Relaxed surfaces of GaAlN2 (Pna21)

Miller indices refer to the conventional cell with roughly a = 5.4 Å, b = 6.3 Å, c = 5.1 Å. A slab's termination, or an adsorbate's site, needn't be the most stable one. Unless it was free, the lattice is the bulk crystal's, which may come from another functional.

A (320) slab (28 Al, 28 Ga and 56 N atoms), relaxed in r2SCAN+rVV10 with the first 64 atoms held:
112
Lattice="5.0838 0 0 0 21.7319 0 0 0 24.9361" pbc="T T F"
Al 2.541 3.176 10.12
N 4.432 3.217 10.122
N 1.89 4.941 10.108
Al 5.083 4.982 10.109
Al 2.541 8.61 10.12
Ga 0.001 10.422 10.121
Ga 2.543 14.037 10.108
N 4.5 13.996 10.109
Ga 0.001 15.853 10.122
N 1.958 15.894 10.121
Ga 2.543 19.468 10.109
N 4.5 19.489 10.074
N 1.89 21.299 10.074
Al 5.083 21.28 10.11
N 4.432 8.591 10.156
N 1.958 10.401 10.155
N 4.5 5.907 11.643
N 1.89 7.717 11.643
N 4.5 0.415 11.678
Ga 2.543 0.455 11.677
Ga 0.001 2.272 11.691
N 1.958 2.312 11.69
Ga 2.543 5.886 11.678
Al 5.083 7.698 11.679
Al 2.541 11.326 11.689
N 4.432 11.367 11.691
N 1.89 13.092 11.677
Al 5.083 13.132 11.678
N 4.432 16.741 11.724
Al 2.541 16.76 11.689
Ga 0.001 18.572 11.69
N 1.958 18.551 11.724
Ga 2.543 8.605 13.246
N 4.5 8.565 13.247
Ga 2.543 14.036 13.247
N 4.5 14.058 13.212
Al 5.083 15.849 13.248
N 1.89 15.868 13.212
N 1.89 21.242 13.246
Al 5.083 21.283 13.247
Al 2.541 3.179 13.258
N 4.432 3.16 13.293
Ga 0.001 4.991 13.259
N 1.958 4.97 13.293
Ga 0.001 10.422 13.26
N 1.958 10.463 13.259
Al 2.541 19.477 13.258
N 4.432 19.517 13.259
Ga 2.543 0.455 14.816
N 4.5 0.476 14.781
N 1.89 2.286 14.781
Al 5.083 2.267 14.817
Al 2.541 5.895 14.827
N 4.432 5.936 14.828
N 1.89 7.661 14.815
Al 5.083 7.701 14.816
Al 2.541 11.329 14.826
Ga 0.001 13.141 14.827
N 4.5 16.715 14.816
Ga 2.543 16.756 14.814
Ga 0.001 18.572 14.829
N 1.958 18.613 14.828
N 4.432 11.31 14.862
N 1.958 13.12 14.862
N 4.403 14.011 7.015
N 1.913 15.824 7.037
N 4.46 19.437 6.989
N 1.927 21.326 6.989
Al 2.645 14.199 7.167
Ga 0.096 15.672 7.189
Ga 2.648 19.636 7.17
Ga 0.123 21.115 7.159
Al 2.52 0.535 8.481
N 4.416 0.473 8.545
N 1.873 13.1 8.452
Al 5.06 13.056 8.461
Al 2.527 16.765 8.502
N 4.415 16.803 8.54
N 1.874 18.517 8.525
Al 5.073 18.552 8.498
N 1.951 2.264 8.638
N 4.478 5.848 8.577
N 1.938 7.745 8.586
N 4.495 11.318 8.562
Ga 2.663 6.045 8.737
Ga 0.124 7.541 8.746
Ga 2.689 11.41 8.736
Ga 0.145 2.176 8.762
Ga 0.147 4.901 16.19
Ga 2.659 8.776 16.178
Al 0.111 10.256 16.176
Al 2.675 14.14 16.192
N 1.952 5.04 16.344
N 4.478 8.617 16.313
N 1.877 10.447 16.321
N 4.481 3.171 16.426
N 4.432 14.056 16.352
N 1.873 15.774 16.437
Al 2.532 19.488 16.443
N 4.422 19.47 16.447
N 1.945 21.264 16.444
Ga 5.077 21.284 16.447
Ga 2.518 3.249 16.476
Al 5.057 15.766 16.461
Al 0.099 18.393 17.744
Al 2.639 0.639 17.757
Al 0.108 2.095 17.771
Ga 2.656 16.932 17.765
N 4.464 16.765 17.91
N 1.861 18.589 17.913
N 4.402 0.503 17.959
N 1.864 2.236 17.962
